Relaxed surfaces of TiAlSbO6 (P42nm)

Miller indices refer to the conventional cell with roughly a = 4.5 Å, c = 8.9 Å. A slab's termination, or an adsorbate's site, needn't be the most stable one. Unless it was free, the lattice is the bulk crystal's, which may come from another functional.

A (110) slab (8 Al, 48 O, 8 Sb and 8 Ti atoms), relaxed in r2SCAN+U:
72
Lattice="6.4387 0 0 0 8.9377 0 0 0 26.9408" pbc="T T F"
O 0 3.003 7.247
O 0 5.986 7.322
O 0 8.907 7.365
Ti 0 4.532 8.274
Al 0 7.441 8.43
Sb 0 1.505 8.471
O 2.046 1.545 8.529
O 4.393 1.545 8.529
O 2.023 4.416 8.519
O 4.416 4.416 8.519
O 1.988 7.45 8.469
O 4.451 7.45 8.469
Ti 3.219 0.056 8.8
Sb 3.219 5.944 8.787
Al 3.219 2.98 8.854
O 0 2.929 9.849
O 0 6.03 9.778
O 0 8.901 9.869
O 3.219 8.904 10.613
O 3.219 2.976 10.652
O 3.219 6.004 10.699
Ti 0 0.004 11.729
Al 0 2.966 11.689
Sb 0 5.954 11.712
O 1.258 4.424 11.812
O 5.18 4.424 11.812
O 1.303 7.455 11.849
O 5.136 7.455 11.849
O 1.244 1.512 11.858
O 5.194 1.512 11.858
Sb 3.219 1.493 11.965
Ti 3.219 4.484 12.021
Al 3.219 7.429 11.963
O 3.219 8.881 13.125
O 3.219 3.004 13.232
O 3.219 5.977 13.176
O 0 3.004 13.709
O 0 5.977 13.765
O 0 8.881 13.816
Ti 0 4.484 14.919
Sb 0 1.493 14.976
Al 0 7.429 14.978
O 1.975 1.512 15.083
O 4.464 1.512 15.083
O 1.961 4.424 15.128
O 4.478 4.424 15.128
O 1.917 7.455 15.092
O 4.522 7.455 15.092
Ti 3.219 0.004 15.212
Sb 3.219 5.954 15.228
Al 3.219 2.966 15.252
O 0 6.004 16.242
O 0 2.976 16.289
O 0 8.904 16.328
O 3.219 2.929 17.092
O 3.219 8.901 17.072
O 3.219 6.03 17.163
Ti 0 0.056 18.141
Al 0 2.98 18.087
Sb 0 5.944 18.154
O 1.173 1.545 18.412
O 5.265 1.545 18.412
O 1.196 4.416 18.422
O 5.242 4.416 18.422
Sb 3.219 1.505 18.47
O 1.232 7.45 18.472
Al 3.219 7.441 18.511
O 5.207 7.45 18.472
Ti 3.219 4.532 18.667
O 3.219 5.986 19.618
O 3.219 8.907 19.575
O 3.219 3.003 19.693

A (100) slab (6 Al, 36 O, 6 Sb and 6 Ti atoms), relaxed in r2SCAN+U:
54
Lattice="4.5528 0 0 0 8.9377 0 0 0 27.9084" pbc="T T F"
O 0.664 7.462 7.234
O 0.624 4.426 7.296
O 0.711 1.54 7.359
Ti 0.21 0.079 8.182
Al 0.121 2.985 8.334
Sb 0.052 5.948 8.294
O 3.595 1.563 9.034
O 3.576 4.414 9.127
O 3.513 7.405 9.054
O 1.396 8.898 9.642
O 1.351 3 9.683
O 1.379 5.98 9.715
Sb 2.334 1.49 10.517
Al 2.317 7.431 10.507
Ti 2.324 4.485 10.577
O 3.193 5.993 11.405
O 3.21 8.881 11.371
O 3.236 2.988 11.455
O 0.925 1.512 11.937
O 0.96 7.457 11.906
O 0.915 4.425 11.966
Ti 0.049 0.014 12.794
Al 0.041 2.975 12.824
Sb 0.038 5.957 12.829
O 3.713 1.518 13.666
O 3.694 4.428 13.705
O 3.668 7.459 13.718
O 1.392 2.99 14.19
O 1.436 5.987 14.242
O 1.417 8.897 14.203
Sb 2.314 1.489 15.079
Ti 2.326 4.483 15.114
Al 2.317 7.444 15.085
O 3.192 8.894 15.942
O 3.236 2.988 16.002
O 3.201 5.981 15.971
O 0.917 1.524 16.503
O 0.933 4.413 16.537
O 0.96 7.457 16.454
Ti 0.048 0.016 17.331
Al 0.041 2.962 17.401
Sb 0.058 5.959 17.391
O 3.655 1.512 18.193
O 3.628 7.468 18.225
O 3.672 4.429 18.266
O 1.3 8.883 18.781
O 1.236 2.936 18.854
O 1.319 6.032 18.875
Sb 2.328 1.479 19.615
Al 2.398 7.454 19.574
Ti 2.487 4.548 19.726
O 2.987 6.009 20.549
O 2.901 8.895 20.613
O 2.941 2.993 20.674

A (210) slab (10 Al, 60 O, 10 Sb and 10 Ti atoms), relaxed in r2SCAN+U with the first 36 atoms held:
90
Lattice="8.9377 0 0 0 10.1804 0 0 0 25.4959" pbc="T T F"
Sb 1.488 1.018 10.813
Ti 4.485 1.018 10.813
Al 7.446 1.018 10.813
O 7.459 2.847 11.422
O 1.522 2.904 11.441
O 4.428 2.888 11.436
O 2.99 7.535 11.623
O 5.991 7.516 11.681
O 8.896 7.521 11.665
Ti 0.016 4.072 11.831
Al 2.977 4.072 11.831
Sb 5.957 4.072 11.831
O 2.99 0.61 12.038
O 5.991 0.629 11.98
O 8.896 0.623 11.996
O 1.522 5.24 12.22
O 4.428 5.256 12.225
O 7.459 5.297 12.239
Sb 1.488 7.126 12.849
Ti 4.485 7.126 12.849
Al 7.446 7.126 12.849
O 1.522 9.013 13.477
O 4.428 8.997 13.472
O 7.459 8.955 13.458
O 5.991 3.443 13.717
O 8.896 3.449 13.701
O 2.99 3.463 13.66
Ti 0.016 0 13.867
Al 2.977 0 13.867
Sb 5.957 0 13.867
O 5.991 6.737 14.016
O 8.896 6.732 14.032
O 2.99 6.718 14.074
O 1.522 1.168 14.256
O 4.428 1.184 14.261
O 7.459 1.225 14.275
O 7.468 0.905 7.132
O 4.442 0.932 7.19
O 1.55 0.885 7.268
O 3.001 5.532 7.56
O 5.999 5.499 7.637
Ti 0.1 1.751 7.742
O 8.915 5.496 7.657
Al 3 1.909 7.83
Sb 5.95 1.966 7.771
O 1.571 3.133 7.986
O 4.42 3.217 8.03
O 7.433 3.231 7.993
Ti 4.537 5.126 8.508
Al 7.452 4.991 8.627
Sb 1.506 4.988 8.663
O 4.413 7.122 9.24
O 7.462 7.072 9.229
O 1.56 7.1 9.325
O 3.002 1.388 9.6
O 5.991 1.369 9.648
O 8.9 1.356 9.608
Ti 0.064 7.984 9.848
Sb 5.946 8.131 9.847
Al 2.98 8.117 9.908
O 2.936 4.713 10.023
O 6.022 4.745 9.979
O 8.905 4.698 10.007
O 1.532 9.327 10.1
O 4.41 9.348 10.111
O 7.443 9.39 10.073
Sb 1.513 3.011 14.918
Al 7.47 2.966 14.946
Ti 4.552 2.939 15.095
O 1.569 5.026 15.644
O 7.459 4.929 15.688
O 4.409 4.994 15.75
O 6.032 9.532 15.74
O 8.88 9.457 15.67
O 2.947 9.602 15.693
Ti 0.058 6.04 15.754
Al 2.987 6.202 15.803
Sb 5.943 6.157 15.849
O 6.013 2.686 16.043
O 3.008 2.681 16.12
O 8.937 2.735 16.061
O 1.549 7.208 16.503
O 4.43 7.272 16.525
O 7.447 7.223 16.556
Sb 1.484 9.147 16.937
Al 7.46 9.067 16.933
Ti 4.562 9.132 17.114
O 6.016 9.108 18.074
O 8.899 9.18 18.083
O 3.009 9.199 18.15
